Relaxed surfaces of AlFe4Ir3 (P21/m)

Miller indices refer to the conventional cell with roughly a = 5.9 Å, b = 4.2 Å, c = 8.4 Å, beta = 90.2°. A slab's termination, or an adsorbate's site, needn't be the most stable one. Unless it was free, the lattice is the bulk crystal's, which may come from another functional.

A (001) slab (4 Al, 16 Fe and 12 Ir atoms, net moment 57 μB), relaxed in r2SCAN:
32
Lattice="4.1902 0 0 0 5.9446 0 0 0 29.0703" pbc="T T F"
Al 1.048 1.368 7.034
Fe 1.048 4.367 7.137
Ir 3.143 2.874 7.259
Ir 3.143 5.853 7.281
Fe 3.143 1.471 9.287
Fe 1.048 2.92 9.291
Fe 3.143 4.339 9.291
Ir 1.048 5.879 9.296
Fe 1.048 1.517 11.315
Fe 3.143 2.922 11.34
Fe 1.048 4.367 11.339
Ir 3.143 5.907 11.361
Fe 3.143 1.509 13.419
Ir 1.048 0.004 13.466
Ir 1.048 2.969 13.464
Al 3.143 4.464 13.482
Al 1.048 1.48 15.588
Ir 3.143 2.976 15.607
Ir 3.143 5.941 15.604
Fe 1.048 4.435 15.651
Ir 1.048 0.038 17.709
Fe 3.143 1.578 17.731
Fe 1.048 3.022 17.73
Fe 3.143 4.427 17.755
Ir 3.143 0.066 19.775
Fe 1.048 1.606 19.779
Fe 3.143 3.024 19.779
Fe 1.048 4.474 19.783
Ir 1.048 0.092 21.789
Ir 1.048 3.07 21.811
Fe 3.143 1.578 21.933
Al 3.143 4.577 22.036

A (001) slab with O added as an adsorbate (8 Al, 32 Fe, 24 Ir and 1 O atoms, net moment 114.6 μB), relaxed in r2SCAN with the first 32 atoms held:
65
Lattice="4.1902 5.9446 0 -4.1902 5.9446 0 0 0 29.0703" pbc="T T F"
Al -3.143 7.312 5.784
Al 1.048 7.312 5.784
Fe 1.048 4.367 5.887
Fe 1.048 10.311 5.887
Ir -1.048 2.874 6.009
Ir -1.048 5.853 6.031
Ir 3.143 5.853 6.031
Ir -1.048 8.819 6.009
Fe 1.048 2.92 8.041
Fe -1.048 4.339 8.041
Ir -3.143 5.879 8.046
Ir 1.048 5.879 8.046
Fe -1.048 7.416 8.037
Fe 3.143 7.416 8.037
Fe 1.048 8.865 8.041
Fe -1.048 10.283 8.041
Fe 1.048 1.517 10.065
Fe -1.048 2.922 10.09
Fe 1.048 4.367 10.089
Ir -1.048 5.907 10.111
Ir 3.143 5.907 10.111
Fe 1.048 7.462 10.065
Fe -1.048 8.867 10.09
Fe 1.048 10.311 10.089
Fe -1.048 1.509 12.169
Ir 1.048 2.969 12.214
Al -1.048 4.464 12.232
Al 3.143 4.464 12.232
Ir -3.143 5.949 12.216
Ir 1.048 5.949 12.216
Fe -1.048 7.454 12.169
Ir 1.048 8.913 12.214
Al -3.145 7.423 14.337
Al 1.047 7.425 14.334
Ir -1.05 2.977 14.357
Fe 1.046 4.434 14.4
Ir -1.05 5.94 14.355
Ir 3.143 5.94 14.353
Ir -1.049 8.919 14.354
Fe 1.045 10.381 14.4
Ir 1.042 5.98 16.449
Fe -1.055 1.577 16.482
Fe 1.047 3.019 16.473
Fe -1.057 4.426 16.514
Ir -3.151 5.981 16.46
Fe -1.055 7.517 16.482
Fe 1.034 8.969 16.469
Fe -1.055 10.372 16.509
Fe 1.036 1.604 18.526
Fe -1.063 3.019 18.518
Fe 1.033 4.472 18.513
Ir -1.065 6.013 18.54
Ir 3.129 6.013 18.539
Fe 1.037 7.556 18.501
Fe -1.065 8.985 18.539
Fe 1.035 10.419 18.533
Ir 1.021 3.093 20.547
Ir -3.093 6.031 20.545
Ir 0.948 6.043 20.5
Ir 1.034 8.986 20.543
Fe -1.088 7.553 20.693
Fe -1.069 1.567 20.764
Al -1.079 4.544 20.771
Al 3.097 4.541 20.883
O 3.628 5.991 21.839

A (001) slab with O added as an adsorbate (8 Al, 32 Fe, 24 Ir and 1 O atoms, net moment 114.4 μB), relaxed in r2SCAN with the first 32 atoms held:
65
Lattice="4.1902 5.9446 0 -4.1902 5.9446 0 0 0 29.0703" pbc="T T F"
Al -3.143 7.312 5.784
Al 1.048 7.312 5.784
Fe 1.048 4.367 5.887
Fe 1.048 10.311 5.887
Ir -1.048 2.874 6.009
Ir -1.048 5.853 6.031
Ir 3.143 5.853 6.031
Ir -1.048 8.819 6.009
Fe 1.048 2.92 8.041
Fe -1.048 4.339 8.041
Ir -3.143 5.879 8.046
Ir 1.048 5.879 8.046
Fe -1.048 7.416 8.037
Fe 3.143 7.416 8.037
Fe 1.048 8.865 8.041
Fe -1.048 10.283 8.041
Fe 1.048 1.517 10.065
Fe -1.048 2.922 10.09
Fe 1.048 4.367 10.089
Ir -1.048 5.907 10.111
Ir 3.143 5.907 10.111
Fe 1.048 7.462 10.065
Fe -1.048 8.867 10.09
Fe 1.048 10.311 10.089
Fe -1.048 1.509 12.169
Ir 1.048 2.969 12.214
Al -1.048 4.464 12.232
Al 3.143 4.464 12.232
Ir -3.143 5.949 12.216
Ir 1.048 5.949 12.216
Fe -1.048 7.454 12.169
Ir 1.048 8.913 12.214
Al -3.144 7.423 14.337
Al 1.044 7.426 14.336
Ir -1.05 2.976 14.353
Fe 1.046 4.437 14.4
Ir -1.05 5.94 14.353
Ir 3.141 5.942 14.353
Ir -1.051 8.919 14.36
Fe 1.043 10.379 14.4
Fe -1.053 1.58 16.478
Fe 1.048 3.024 16.466
Fe -1.053 4.424 16.503
Ir -3.148 5.976 16.456
Ir 1.043 5.984 16.456
Fe -1.054 7.513 16.489
Fe 1.037 8.967 16.478
Fe -1.054 10.376 16.512
Fe 1.045 1.609 18.502
Fe -1.049 3.029 18.523
Fe 1.046 4.476 18.515
Ir -1.05 5.99 18.534
Ir 3.142 6.031 18.527
Fe 1.038 7.557 18.527
Fe -1.047 8.97 18.526
Fe 1.031 10.413 18.537
Ir 1.139 3.061 20.52
Ir 1.068 6.01 20.526
Ir -3.132 6.064 20.52
Ir 1.001 9.006 20.572
Al 3.173 4.589 20.747
Fe -1.019 7.505 20.672
Fe -1.031 1.584 20.758
Al -1.01 4.654 20.94
O -1.492 3.138 21.804

A (001) slab with O added as an adsorbate (8 Al, 32 Fe, 24 Ir and 1 O atoms, net moment 114.5 μB), relaxed in r2SCAN with the first 32 atoms held:
65
Lattice="4.1902 5.9446 0 -4.1902 5.9446 0 0 0 29.0703" pbc="T T F"
Al -3.143 7.312 5.784
Al 1.048 7.312 5.784
Fe 1.048 4.367 5.887
Fe 1.048 10.311 5.887
Ir -1.048 2.874 6.009
Ir -1.048 5.853 6.031
Ir 3.143 5.853 6.031
Ir -1.048 8.819 6.009
Fe 1.048 2.92 8.041
Fe -1.048 4.339 8.041
Ir -3.143 5.879 8.046
Ir 1.048 5.879 8.046
Fe -1.048 7.416 8.037
Fe 3.143 7.416 8.037
Fe 1.048 8.865 8.041
Fe -1.048 10.283 8.041
Fe 1.048 1.517 10.065
Fe -1.048 2.922 10.09
Fe 1.048 4.367 10.089
Ir -1.048 5.907 10.111
Ir 3.143 5.907 10.111
Fe 1.048 7.462 10.065
Fe -1.048 8.867 10.09
Fe 1.048 10.311 10.089
Fe -1.048 1.509 12.169
Ir 1.048 2.969 12.214
Al -1.048 4.464 12.232
Al 3.143 4.464 12.232
Ir -3.143 5.949 12.216
Ir 1.048 5.949 12.216
Fe -1.048 7.454 12.169
Ir 1.048 8.913 12.214
Al -3.143 7.424 14.337
Al 1.048 7.424 14.337
Ir -1.048 2.975 14.358
Fe 1.047 4.437 14.4
Ir -1.048 5.942 14.354
Ir 3.143 5.941 14.353
Ir -1.048 8.921 14.352
Fe 1.048 10.381 14.4
Fe -1.048 1.573 16.488
Fe 1.043 3.025 16.471
Fe -1.048 4.429 16.505
Ir -3.144 5.981 16.459
Ir 1.048 5.981 16.459
Fe -1.048 7.524 16.476
Fe 1.053 8.97 16.471
Fe -1.048 10.371 16.5
Fe 1.044 1.62 18.516
Fe -1.048 3.026 18.532
Fe -3.137 4.471 18.531
Fe 1.042 4.471 18.531
Ir -1.048 6.022 18.519
Ir 3.143 5.995 18.532
Fe 1.051 7.564 18.516
Fe -1.048 8.979 18.51
Ir -3.136 6.049 20.522
Ir 1.041 6.049 20.522
Ir 1.023 3.072 20.563
Ir 1.072 9.016 20.563
Fe -1.048 1.602 20.657
Al -1.048 4.563 20.731
Fe -1.048 7.48 20.714
Al 3.143 4.755 20.947
O -1.048 9.089 21.727

A (001) slab (8 Al, 32 Fe and 24 Ir atoms, net moment 114.6 μB), relaxed in r2SCAN with the first 32 atoms held:
64
Lattice="4.1902 5.9446 0 -4.1902 5.9446 0 0 0 29.0703" pbc="T T F"
Al -3.143 7.312 5.784
Al 1.048 7.312 5.784
Fe 1.048 4.367 5.887
Fe 1.048 10.311 5.887
Ir -1.048 2.874 6.009
Ir -1.048 5.853 6.031
Ir 3.143 5.853 6.031
Ir -1.048 8.819 6.009
Fe 1.048 2.92 8.041
Fe -1.048 4.339 8.041
Ir -3.143 5.879 8.046
Ir 1.048 5.879 8.046
Fe -1.048 7.416 8.037
Fe 3.143 7.416 8.037
Fe 1.048 8.865 8.041
Fe -1.048 10.283 8.041
Fe 1.048 1.517 10.065
Fe -1.048 2.922 10.09
Fe 1.048 4.367 10.089
Ir -1.048 5.907 10.111
Ir 3.143 5.907 10.111
Fe 1.048 7.462 10.065
Fe -1.048 8.867 10.09
Fe 1.048 10.311 10.089
Fe -1.048 1.509 12.169
Ir 1.048 2.969 12.214
Al -1.048 4.464 12.232
Al 3.143 4.464 12.232
Ir -3.143 5.949 12.216
Ir 1.048 5.949 12.216
Fe -1.048 7.454 12.169
Ir 1.048 8.913 12.214
Al 1.042 1.481 14.338
Al 1.042 7.425 14.338
Ir -1.053 2.977 14.355
Fe 1.042 4.436 14.4
Ir -1.053 5.941 14.354
Ir 3.137 5.941 14.353
Ir -1.053 8.921 14.355
Fe 1.042 10.38 14.4
Fe -1.058 1.576 16.48
Fe 1.037 3.022 16.48
Fe -1.058 4.427 16.506
Ir -3.152 5.983 16.457
Ir 1.036 5.982 16.457
Fe -1.058 7.522 16.479
Fe 1.038 8.968 16.481
Fe -1.058 10.374 16.505
Fe 1.035 1.607 18.529
Fe -1.061 3.025 18.533
Fe -3.156 4.478 18.536
Fe 1.034 4.477 18.536
Ir -1.06 6.014 18.526
Ir 3.129 6.013 18.525
Fe 1.034 7.553 18.527
Fe -1.063 8.971 18.532
Ir -3.155 6.038 20.542
Ir 1.03 6.041 20.539
Ir 1.032 3.071 20.565
Ir 1.034 9.013 20.563
Fe -1.062 1.578 20.683
Fe -1.063 7.524 20.685
Al -1.062 4.578 20.79
Al 3.127 4.577 20.785
